Relaxed structures: Fm-3m CaS(100) on P4/nmm LaOF(001)

1 cell of CaS(100) on 1 of LaOF(001), with [01-1] along [100]; the film is strained by +1.0% and +1.0% in the plane and −0.1% along its normal. The learned potential PET-MAD placed the film on the substrate, for up to three pairs of terminations. DFT then relaxed up to 6 Å on each side of the interface, with the rest of the substrate held and the rest of the film rigid, and the same atoms of each slab alone.

The interface (7 Ca, 8 F, 8 La, 8 O and 7 S atoms), relaxed in r2SCAN+rVV10:
38
Lattice="4.0587 0 0 0 4.0587 0 0 0 56" pbc="T T F"
F 0.025 4.056 7.291
La 4.057 2.022 8.647
O 2.029 2.029 9.801
O 4.058 0.001 10.042
La 2.024 4.058 11.181
F 0 0 12.841
F 2.029 2.029 12.841
La 0 2.029 14.485
O 0 0 15.74
O 2.029 2.029 15.74
La 2.029 0 16.995
F 0 0 18.639
F 2.029 2.029 18.639
La 0 2.029 20.283
O 0 0 21.537
O 2.029 2.029 21.537
La 2.029 0 22.792
F 0 0 24.436
F 2.029 2.029 24.436
La 0.008 2.032 26.085
O 0.019 0.003 27.337
O 2.026 2.032 27.321
La 2.077 0.004 28.559
F 3.8 2.032 29.524
S 1.868 0.006 31.653
Ca 3.903 2.035 31.706
Ca 1.876 0.008 34.517
S 3.905 2.037 34.53
S 1.877 0.009 37.349
Ca 3.906 2.038 37.349
Ca 1.877 0.009 40.188
S 3.906 2.038 40.188
S 1.877 0.009 43.027
Ca 3.906 2.038 43.027
S 3.906 2.038 45.842
Ca 1.879 0.009 45.876
Ca 3.909 2.036 48.624
S 1.88 0.007 48.706

The strained slab of Fm-3m CaS(100) alone (7 Ca and 7 S atoms), relaxed in r2SCAN+rVV10:
14
Lattice="4.0587 0 0 0 4.0587 0 0 0 30.24" pbc="T T F"
S 1.887 0.011 6.603
Ca 3.917 2.039 6.686
Ca 1.886 0.012 9.432
S 3.914 2.042 9.464
S 1.885 0.014 12.281
Ca 3.914 2.043 12.281
Ca 1.885 0.014 15.12
S 3.914 2.043 15.12
S 1.885 0.014 17.959
Ca 3.914 2.043 17.959
Ca 1.887 0.013 20.808
S 3.914 2.042 20.773
S 1.888 0.012 23.637
Ca 3.917 2.04 23.555
